Relaxed structures: P63/mmc YCuO2(10-10) on C2/c SrSiO3(11-1)

2 cells of YCuO2(10-10) on 1 of SrSiO3(11-1), with [1-210] along [1-10]; the film is strained by +0.9% and −3.6% in the plane and +1.4% along its normal. The learned potential PET-MAD placed the film on the substrate, for up to three pairs of terminations. DFT then relaxed up to 6 Å on each side of the interface, with the rest of the substrate held and the rest of the film rigid, and the same atoms of each slab alone.

The interface (24 Cu, 120 O, 24 Si, 24 Sr and 24 Y atoms), relaxed in r2SCAN+rVV10:
216
Lattice="7.1017 0 0 -0.0818 10.9422 0 0 0 56" pbc="T T F"
O 2.866 5.192 7.006
Si 3.394 6.341 7.934
O 3.139 7.919 7.907
O 5.063 6.262 8.173
Sr 1.751 3.675 8.481
Sr 5.389 8.805 8.534
O 0.516 9.973 8.772
O 6.81 4.489 9.142
Si 6.014 5.825 9.438
O 2.726 5.9 9.457
O 0.778 1.711 9.67
Si 0.359 0.181 9.825
O 6.703 7.186 9.939
O 5.786 0.215 10.059
Sr 1.844 8.245 10.124
Sr 5.508 2.799 10.456
O 5.002 5.372 10.694
O 4.089 9.213 10.715
O 3.049 3.68 10.774
Si 3.348 5.262 10.841
Si 4.751 10.546 11.292
O 0.933 10.626 11.287
O 4.061 0.874 11.854
O 2.963 6.241 12.024
Sr 1.945 1.974 12.207
Sr 5.394 7.397 12.334
O 5.778 10.067 12.512
O 6.55 2.956 12.559
Si 0.339 10.011 12.725
O 0.718 8.472 12.796
O 6.49 5.61 13.584
Si 6.874 4.065 13.656
O 0.755 0.148 13.86
O 1.429 4.017 13.876
Sr 1.819 6.657 14.082
Sr 5.349 1.146 14.18
O 4.256 7.715 14.471
O 3.203 2.249 14.592
Si 2.445 3.549 15.117
O 6.235 3.499 15.091
O 4.216 10.338 15.524
Si 3.869 8.786 15.583
O 3.139 4.88 15.658
O 2.214 8.689 15.776
Sr 1.861 0.386 16.054
Sr 5.371 5.857 16.054
O 1.425 3.025 16.331
O 0.5 6.833 16.449
Si 6.872 2.928 16.524
O 6.525 1.375 16.583
Si 1.194 8.165 16.99
O 4.506 8.214 17.016
O 0.436 9.464 17.515
O 6.485 3.998 17.637
Sr 5.392 10.568 17.927
Sr 1.82 5.056 18.026
O 2.966 0.623 18.247
O 2.211 7.697 18.232
O 4.251 6.104 18.523
Si 3.867 7.649 18.452
O 2.921 3.267 19.282
Si 3.306 1.722 19.353
O 4.962 1.674 19.573
O 4.207 8.748 19.558
Sr 5.352 4.315 19.779
Sr 1.699 9.745 19.878
O 0.688 5.372 20.168
O 6.655 10.849 20.29
O 2.666 1.157 20.789
Si 5.978 1.206 20.815
O 0.648 7.995 21.222
Si 0.301 6.443 21.281
O 6.672 2.537 21.356
O 5.747 6.346 21.474
Sr 1.802 3.514 21.751
Sr 5.312 8.985 21.751
O 4.958 0.682 22.029
O 4.033 4.491 22.147
Si 3.303 0.585 22.222
O 2.874 9.975 22.281
Si 4.727 5.822 22.688
O 0.937 5.872 22.714
O 3.969 7.122 23.213
O 2.916 1.656 23.334
Sr 1.823 8.225 23.625
Sr 5.353 2.713 23.723
O 5.744 5.354 23.929
O 6.417 9.223 23.945
Si 0.298 5.306 24.149
O 0.682 3.761 24.221
O 6.466 0.923 24.974
Si 6.76 10.32 25.049
O 0.634 6.404 25.26
O 1.322 10.271 25.274
Sr 1.776 1.976 25.475
Sr 5.224 7.392 25.6
O 4.256 3.063 25.894
O 3.098 8.486 25.949
O 6.125 9.734 26.465
Si 2.342 9.773 26.497
Si 3.806 4.068 27.042
O 4.119 5.643 27.043
O 3.118 0.153 27.072
O 2.153 3.987 27.143
Sr 1.628 6.596 27.427
Sr 5.358 1.158 27.508
O 1.349 9.201 27.709
O 0.441 2.163 27.791
Si 6.776 9.234 27.927
O 6.376 7.691 28.003
Si 1.083 3.518 28.345
O 4.346 3.401 28.478
O 0.274 4.844 28.653
O 6.501 10.412 28.938
Sr 1.793 0.426 29.267
Sr 5.37 5.874 29.26
O 2.001 3.057 29.639
Si 3.626 3.109 29.983
O 3.973 1.611 30.409
O 4.04 4.356 30.869
O 5.7 6.724 31.448
O 2.166 6.868 31.529
Cu 2.068 8.653 31.531
O 1.98 10.464 31.472
Cu 5.646 8.506 31.667
O 5.55 10.254 31.879
Y 3.919 0.475 32.448
Y 3.89 5.866 32.539
Y 0.393 6.097 32.612
Y 0.306 0.205 32.694
O 2.072 1.407 33.54
O 5.726 1.452 33.545
Cu 2.026 3.18 33.644
O 2.076 4.96 33.609
O 5.749 5.002 33.626
Cu 5.789 3.224 33.662
O 0.37 6.926 34.623
O 3.889 6.912 34.577
Cu 3.854 8.706 34.578
O 3.817 10.498 34.593
Cu 0.327 8.687 34.704
O 0.273 10.453 34.733
Y 2.157 0.544 35.644
Y 5.659 0.54 35.646
Y 5.663 5.977 35.645
Y 2.135 5.952 35.657
O 0.359 1.481 36.676
O 3.915 1.483 36.688
Cu 0.347 3.255 36.66
Cu 3.911 3.256 36.687
O 0.339 5.032 36.687
O 3.901 5.029 36.691
O 2.106 6.954 37.706
O 5.657 6.954 37.706
Cu 2.089 8.728 37.707
Cu 5.639 8.728 37.707
O 2.071 10.503 37.705
O 5.622 10.503 37.705
Y 0.377 0.521 38.738
Y 3.928 0.521 38.738
Y 0.331 5.993 38.738
Y 3.882 5.993 38.738
O 2.152 1.482 39.769
O 5.703 1.482 39.769
Cu 2.129 3.257 39.769
Cu 5.68 3.257 39.769
O 2.106 5.032 39.771
O 5.657 5.032 39.771
O 0.33 6.954 40.797
O 3.881 6.954 40.797
Cu 0.313 8.728 40.797
Cu 3.864 8.728 40.797
O 0.295 10.503 40.795
O 3.846 10.503 40.795
Y 2.152 0.521 41.828
Y 5.703 0.521 41.828
Y 2.106 5.993 41.828
Y 5.657 5.993 41.828
O 0.377 1.482 42.859
O 3.928 1.482 42.859
Cu 0.354 3.257 42.86
Cu 3.905 3.257 42.86
O 0.331 5.032 42.861
O 3.882 5.032 42.861
O 2.106 6.954 43.887
O 5.657 6.954 43.887
Cu 2.089 8.728 43.888
Cu 5.639 8.728 43.888
O 2.071 10.503 43.886
O 5.622 10.503 43.886
Y 0.377 0.483 44.922
Y 3.928 0.483 44.922
Y 0.331 6.032 44.922
Y 3.881 6.032 44.922
O 2.153 1.48 45.926
O 5.704 1.48 45.926
Cu 2.129 3.257 45.914
Cu 5.68 3.257 45.914
O 2.107 5.034 45.926
O 5.657 5.034 45.926
Cu 0.316 8.728 46.911
Cu 3.867 8.728 46.911
O 0.333 6.949 46.995
O 3.884 6.949 46.995
O 0.297 10.505 46.992
O 3.847 10.505 46.992
Y 2.149 0.703 47.989
Y 5.7 0.703 47.989
Y 2.107 5.811 47.989
Y 5.658 5.811 47.989
O 0.373 1.458 48.989
O 3.924 1.458 48.989
Cu 0.357 3.253 48.969
Cu 3.908 3.253 48.969
O 0.331 5.048 48.984
O 3.882 5.048 48.984

The strained slab of P63/mmc YCuO2(10-10) alone (24 Cu, 48 O and 24 Y atoms), relaxed in r2SCAN+rVV10:
96
Lattice="7.1017 0 0 -0.0818 10.9422 0 0 0 30.72" pbc="T T F"
O 2.112 6.917 6.666
O 5.662 6.918 6.667
Cu 2.098 8.708 6.68
Cu 5.647 8.71 6.68
O 2.082 10.499 6.671
O 5.633 10.501 6.67
Y 0.388 0.316 7.661
Y 3.939 0.317 7.661
Y 0.336 6.164 7.661
Y 3.887 6.164 7.661
O 2.163 1.468 8.65
O 5.715 1.468 8.65
Cu 2.137 3.242 8.722
Cu 5.689 3.242 8.722
O 2.111 5.016 8.655
O 5.662 5.016 8.654
O 0.338 6.938 9.719
O 3.888 6.938 9.719
Cu 0.321 8.714 9.737
Cu 3.872 8.715 9.736
O 0.304 10.491 9.721
O 3.855 10.491 9.721
Y 2.162 0.553 10.724
Y 5.712 0.554 10.724
Y 2.113 5.936 10.725
Y 5.663 5.936 10.725
O 0.387 1.473 11.765
O 3.937 1.473 11.765
Cu 0.362 3.245 11.759
Cu 3.913 3.245 11.76
O 0.337 5.017 11.766
O 3.888 5.017 11.766
O 2.113 6.941 12.782
O 5.664 6.941 12.782
Cu 2.096 8.716 12.782
Cu 5.647 8.716 12.782
O 2.078 10.49 12.78
O 5.629 10.49 12.78
Y 0.384 0.509 13.813
Y 3.935 0.509 13.813
Y 0.338 5.98 13.813
Y 3.889 5.98 13.813
O 2.16 1.47 14.845
O 5.711 1.47 14.845
Cu 2.137 3.245 14.845
Cu 5.688 3.245 14.845
O 2.114 5.019 14.846
O 5.665 5.019 14.846
O 0.338 6.941 15.873
O 3.889 6.941 15.873
Cu 0.321 8.716 15.873
Cu 3.872 8.716 15.873
O 0.303 10.49 15.871
O 3.854 10.49 15.871
Y 2.16 0.509 16.904
Y 5.71 0.509 16.904
Y 2.114 5.98 16.904
Y 5.665 5.98 16.904
O 0.384 1.47 17.935
O 3.935 1.47 17.935
Cu 0.361 3.245 17.936
Cu 3.912 3.245 17.936
O 0.338 5.019 17.937
O 3.889 5.019 17.937
O 2.113 6.941 18.963
O 5.664 6.941 18.963
Cu 2.096 8.716 18.963
Cu 5.647 8.716 18.963
O 2.078 10.49 18.961
O 5.629 10.49 18.961
Y 0.385 0.47 19.997
Y 3.935 0.47 19.997
Y 0.338 6.02 19.998
Y 3.889 6.02 19.998
O 2.161 1.468 21.002
O 5.712 1.468 21.002
Cu 2.137 3.245 20.99
Cu 5.688 3.245 20.99
O 2.114 5.021 21.002
O 5.665 5.021 21.002
Cu 0.324 8.715 21.986
Cu 3.874 8.715 21.986
O 0.341 6.936 22.071
O 3.891 6.936 22.071
O 0.304 10.493 22.068
O 3.855 10.493 22.068
Y 2.156 0.69 23.065
Y 5.707 0.69 23.065
Y 2.115 5.798 23.065
Y 5.665 5.798 23.065
Cu 0.365 3.241 24.045
Cu 3.916 3.241 24.045
O 0.38 1.446 24.064
O 3.931 1.446 24.064
O 0.339 5.035 24.059
O 3.889 5.035 24.059
